Relaxed crystal structures

Mo2P4O15 (P21), relaxed in r2SCAN+U:
{"group": "P2_1", "cell": {"a": 8.351, "b": 6.64, "c": 10.843, "beta": 105.84}, "sites": [["Mo", "2a", 0.1912, 0, 0.4075], ["Mo", "2a", 0.2109, 0.9945, 0.9042], ["P", "2a", 0.1742, 0.3087, 0.142], ["P", "2a", 0.1898, 0.6976, 0.6574], ["P", "2a", 0.4152, 0.3752, 0.6109], ["P", "2a", 0.4178, 0.6298, 0.1442], ["O", "2a", 0.016, 0.4222, 0.0753], ["O", "2a", 0.0371, 0.5816, 0.5834], ["O", "2a", 0.1541, 0.7851, 0.3274], ["O", "2a", 0.1608, 0.1625, 0.7872], ["O", "2a", 0.1612, 0.1867, 0.2555], ["O", "2a", 0.1897, 0.748, 0.793], ["O", "2a", 0.2272, 0.8785, 0.5854], ["O", "2a", 0.2445, 0.1915, 0.0496], ["O", "2a", 0.2801, 0.2749, 0.5118], ["O", "2a", 0.3085, 0.7811, 0.0612], ["O", "2a", 0.3125, 0.4746, 0.2003], ["O", "2a", 0.3446, 0.5486, 0.6797], ["O", "2a", 0.4454, 0.9632, 0.4337], ["O", "2a", 0.4632, 0.0181, 0.9126], ["O", "2a", 0.4805, 0.2234, 0.7242]]}

TaMoO4 (I41md), relaxed in r2SCAN+U:
{"group": "I4_1md", "cell": {"a": 6.761, "c": 6.31}, "sites": [["Mo", "4a", 0, 0, 0], ["Ta", "4a", 0, 0, 0.5093], ["O", "8b", 0, 0.3078, 0.9835], ["O", "8b", 0, 0.3016, 0.5162]]}

NbMoO4 (P-421m), relaxed in r2SCAN+U:
{"group": "P-42_1m", "cell": {"a": 4.782, "c": 6.3}, "sites": [["Nb", "2c", 0, 0.5, 0.1312], ["Mo", "2c", 0, 0.5, 0.6289], ["O", "4e", 0.1907, 0.6907, 0.3592], ["O", "4e", 0.2007, 0.7007, 0.891]]}

WMo2O6 (P42/mnm), relaxed in r2SCAN+U:
{"group": "P4_2/mnm", "cell": {"a": 4.776, "c": 9.368}, "sites": [["W", "2a", 0, 0, 0], ["Mo", "4e", 0, 0, 0.3359], ["O", "4f", 0.2873, 0.2873, 0], ["O", "8j", 0.3106, 0.3106, 0.3477]]}

CrMoO3 (R3c), relaxed in r2SCAN+U:
{"group": "R3c", "cell": {"a": 5.17, "c": 14.066}, "sites": [["Mo", "6a", 0, 0, 0.352], ["Cr", "6a", 0, 0, 0.1554], ["O", "18b", 0.2907, 0.9713, 0.2512]]}

CrMoO3 (R-3), relaxed in r2SCAN+U:
{"group": "R-3", "cell": {"a": 5.094, "c": 14.424}, "sites": [["Mo", "6c", 0, 0, 0.3468], ["Cr", "6c", 0, 0, 0.1552], ["O", "18f", 0.3138, 0.0118, 0.2447]]}

MoBO3 (R-3c), relaxed in r2SCAN+U:
{"group": "R-3c", "cell": {"a": 4.804, "c": 15.247}, "sites": [["Mo", "6b", 0, 0, 0], ["B", "6a", 0, 0, 0.25], ["O", "18e", 0.2863, 0, 0.25]]}

NbMoO4 (P-421m), relaxed in HSE06:
{"group": "P-42_1m", "cell": {"a": 4.766, "c": 6.197}, "sites": [["Nb", "2c", 0, 0.5, 0.1321], ["Mo", "2c", 0, 0.5, 0.6279], ["O", "4e", 0.193, 0.693, 0.3603], ["O", "4e", 0.2008, 0.7008, 0.8887]]}

NbMoO4 (P2/c), relaxed in r2SCAN+U:
{"group": "P2/c", "cell": {"a": 4.764, "b": 5.79, "c": 5.153, "beta": 89.91}, "sites": [["Mo", "2f", 0.5, 0.6521, 0.25], ["Nb", "2e", 0, 0.1659, 0.25], ["O", "4g", 0.2184, 0.8901, 0.4289], ["O", "4g", 0.2584, 0.3761, 0.4047]]}

NbMoO4 (Pbcn), relaxed in r2SCAN+U:
{"group": "Pbcn", "cell": {"a": 4.595, "b": 12.127, "c": 4.999}, "sites": [["Mo", "4c", 0, 0.0629, 0.25], ["Nb", "4c", 0, 0.3217, 0.25], ["O", "8d", 0.2576, 0.0681, 0.9062], ["O", "8d", 0.2319, 0.1939, 0.4293]]}

NbMoO4 (P-421m), relaxed in r2SCAN+U:
{"group": "P-42_1m", "cell": {"a": 4.794, "c": 12.536}, "sites": [["Mo", "2c", 0, 0.5, 0.9325], ["Mo", "2c", 0, 0.5, 0.6856], ["Nb", "2c", 0, 0.5, 0.1797], ["Nb", "2c", 0, 0.5, 0.4343], ["O", "4e", 0.1929, 0.6929, 0.0698], ["O", "4e", 0.1877, 0.6877, 0.3175], ["O", "4e", 0.2033, 0.7033, 0.5531], ["O", "4e", 0.2089, 0.7089, 0.8066]]}
